Relaxed structures: MgCd3O4

One point defect at a time was put into MgCd3O4: Mg vacancy; Cd vacancy (site 1 of 2); H interstitial. The perfect cell has 32 atoms. Its lattice was held, and the atoms relaxed.

MgCd3O4 (Cmmm), relaxed in TM (VASP):
{"group": "Cmmm", "cell": {"a": 6.553, "b": 9.246, "c": 3.25}, "sites": [["Cd", "2b", 0, 0.5, 0], ["Cd", "4f", 0.25, 0.25, 0.5], ["Mg", "2a", 0, 0, 0], ["O", "4h", 0.2293, 0, 0.5], ["O", "4i", 0, 0.235, 0]]}

A neutral Mg vacancy in MgCd3O4 (Cmmm), 32-atom cell, spin-polarized, relaxed in r2SCAN (our DFT code):
{"group": "Immm", "cell": {"a": 6.524, "b": 9.219, "c": 12.978}, "sites": [["Cd", "2b", 0, 0.5, 0.5], ["Cd", "2d", 0, 0.5, 0], ["Cd", "4j", 0, 0.5, 0.2393], ["Cd", "16o", 0.2478, 0.2439, 0.1238], ["Mg", "2c", 0, 0, 0.5], ["Mg", "4i", 0, 0, 0.2492], ["O", "4g", 0, 0.2639, 0], ["O", "4h", 0, 0.2402, 0.5], ["O", "8l", 0, 0.232, 0.2488], ["O", "8m", 0.223, 0, 0.3758], ["O", "8m", 0.2429, 0.5, 0.3601]]}

A neutral Mg vacancy in MgCd3O4 (Cmmm), 32-atom cell, spin-polarized, relaxed in PBEsol (our DFT code):
{"group": "Immm", "cell": {"a": 6.509, "b": 9.193, "c": 12.96}, "sites": [["Cd", "2b", 0, 0.5, 0.5], ["Cd", "2d", 0, 0.5, 0], ["Cd", "4j", 0, 0.5, 0.2393], ["Cd", "16o", 0.248, 0.2441, 0.1239], ["Mg", "2c", 0, 0, 0.5], ["Mg", "4i", 0, 0, 0.2486], ["O", "4g", 0, 0.2638, 0], ["O", "4h", 0, 0.2398, 0.5], ["O", "8l", 0, 0.2322, 0.2485], ["O", "8m", 0.2228, 0, 0.3754], ["O", "8m", 0.2421, 0.5, 0.3605]]}

A neutral Mg vacancy in MgCd3O4 (Cmmm), 32-atom cell, spin-polarized, relaxed in TM (VASP):
{"group": "Immm", "cell": {"a": 6.553, "b": 9.246, "c": 13.0}, "sites": [["Cd", "2b", 0, 0.5, 0.5], ["Cd", "2d", 0, 0.5, 0], ["Cd", "4j", 0, 0.5, 0.2386], ["Cd", "16o", 0.2482, 0.2445, 0.1239], ["Mg", "2c", 0, 0, 0.5], ["Mg", "4i", 0, 0, 0.2486], ["O", "4g", 0, 0.2617, 0], ["O", "4h", 0, 0.2374, 0.5], ["O", "8l", 0, 0.2306, 0.2493], ["O", "8m", 0.2205, 0, 0.3759], ["O", "8m", 0.2454, 0.5, 0.3604]]}

A neutral Cd vacancy (site 1 of 2) in MgCd3O4 (Cmmm), 32-atom cell, relaxed in r2SCAN (our DFT code):
{"group": "Immm", "cell": {"a": 6.524, "b": 9.219, "c": 12.978}, "sites": [["Cd", "2d", 0, 0.5, 0], ["Cd", "4j", 0, 0.5, 0.2567], ["Cd", "16o", 0.2453, 0.2566, 0.3772], ["Mg", "2a", 0, 0, 0], ["Mg", "2c", 0, 0, 0.5], ["Mg", "4i", 0, 0, 0.2516], ["O", "4g", 0, 0.2337, 0], ["O", "4h", 0, 0.2204, 0.5], ["O", "8l", 0, 0.2396, 0.2502], ["O", "8m", 0.2174, 0, 0.1343], ["O", "8m", 0.236, 0, 0.3755]]}

A neutral Cd vacancy (site 1 of 2) in MgCd3O4 (Cmmm), 32-atom cell, relaxed in PBEsol (our DFT code):
{"group": "Immm", "cell": {"a": 6.509, "b": 9.193, "c": 12.96}, "sites": [["Cd", "2d", 0, 0.5, 0], ["Cd", "4j", 0, 0.5, 0.2567], ["Cd", "16o", 0.2453, 0.2566, 0.3772], ["Mg", "2a", 0, 0, 0], ["Mg", "2c", 0, 0, 0.5], ["Mg", "4i", 0, 0, 0.2519], ["O", "4g", 0, 0.2341, 0], ["O", "4h", 0, 0.2213, 0.5], ["O", "8l", 0, 0.2398, 0.2501], ["O", "8m", 0.2177, 0, 0.1343], ["O", "8m", 0.2364, 0, 0.3756]]}

A neutral Cd vacancy (site 1 of 2) in MgCd3O4 (Cmmm), 32-atom cell, relaxed in TM (VASP):
{"group": "Immm", "cell": {"a": 6.553, "b": 9.246, "c": 13.0}, "sites": [["Cd", "2d", 0, 0.5, 0], ["Cd", "4j", 0, 0.5, 0.2571], ["Cd", "16o", 0.2452, 0.2561, 0.3771], ["Mg", "2a", 0, 0, 0], ["Mg", "2c", 0, 0, 0.5], ["Mg", "4i", 0, 0, 0.2514], ["O", "4g", 0, 0.2333, 0], ["O", "4h", 0, 0.2195, 0.5], ["O", "8l", 0, 0.2375, 0.2496], ["O", "8m", 0.2159, 0, 0.1334], ["O", "8m", 0.2335, 0, 0.3751]]}

A neutral H interstitial in MgCd3O4 (Cmmm), 32-atom cell, relaxed in r2SCAN (our DFT code):
{"group": "Imm2", "cell": {"a": 9.219, "b": 12.978, "c": 6.524}, "sites": [["Cd", "4c", 0.2435, 0.5, 0.2504], ["Cd", "4c", 0.2482, 0, 0.2481], ["Cd", "4d", 0, 0.138, 0.4745], ["Cd", "4d", 0, 0.3772, 0.5007], ["Cd", "8e", 0.2478, 0.2489, 0.7471], ["H", "2a", 0, 0, 0.6735], ["Mg", "4d", 0, 0.1334, 0.0018], ["Mg", "4d", 0, 0.377, 0.9965], ["O", "2a", 0, 0, 0.2453], ["O", "2a", 0, 0, 0.8216], ["O", "2b", 0, 0.5, 0.226], ["O", "2b", 0, 0.5, 0.7704], ["O", "4d", 0, 0.2495, 0.7649], ["O", "4d", 0, 0.2557, 0.2176], ["O", "8e", 0.2373, 0.1256, 0.9989], ["O", "8e", 0.2422, 0.3759, 0.9991]]}

A neutral H interstitial in MgCd3O4 (Cmmm), 32-atom cell, relaxed in PBEsol (our DFT code):
{"group": "Imm2", "cell": {"a": 9.193, "b": 12.96, "c": 6.509}, "sites": [["Cd", "4c", 0.2435, 0.5, 0.251], ["Cd", "4c", 0.2481, 0, 0.2483], ["Cd", "4d", 0, 0.1389, 0.4742], ["Cd", "4d", 0, 0.3774, 0.5005], ["Cd", "8e", 0.2479, 0.2489, 0.7473], ["H", "2a", 0, 0, 0.6706], ["Mg", "4d", 0, 0.1333, 0.0017], ["Mg", "4d", 0, 0.377, 0.996], ["O", "2a", 0, 0, 0.2473], ["O", "2a", 0, 0, 0.8212], ["O", "2b", 0, 0.5, 0.2253], ["O", "2b", 0, 0.5, 0.7703], ["O", "4d", 0, 0.2498, 0.7648], ["O", "4d", 0, 0.2562, 0.2172], ["O", "8e", 0.238, 0.1257, 0.9992], ["O", "8e", 0.244, 0.376, 0.9996]]}

A neutral H interstitial in MgCd3O4 (Cmmm), 32-atom cell, relaxed in TM (VASP):
{"group": "Imm2", "cell": {"a": 9.246, "b": 13.0, "c": 6.553}, "sites": [["Cd", "4c", 0.2439, 0.5, 0.251], ["Cd", "4c", 0.2485, 0, 0.2479], ["Cd", "4d", 0, 0.1389, 0.4751], ["Cd", "4d", 0, 0.3774, 0.4999], ["Cd", "8e", 0.2482, 0.2491, 0.7476], ["H", "2a", 0, 0, 0.6733], ["Mg", "4d", 0, 0.1332, 0.0025], ["Mg", "4d", 0, 0.3771, 0.9957], ["O", "2a", 0, 0, 0.2436], ["O", "2a", 0, 0, 0.8222], ["O", "2b", 0, 0.5, 0.2227], ["O", "2b", 0, 0.5, 0.7721], ["O", "4d", 0, 0.2499, 0.767], ["O", "4d", 0, 0.2567, 0.2151], ["O", "8e", 0.2348, 0.1257, 0.9991], ["O", "8e", 0.241, 0.376, 0.9993]]}
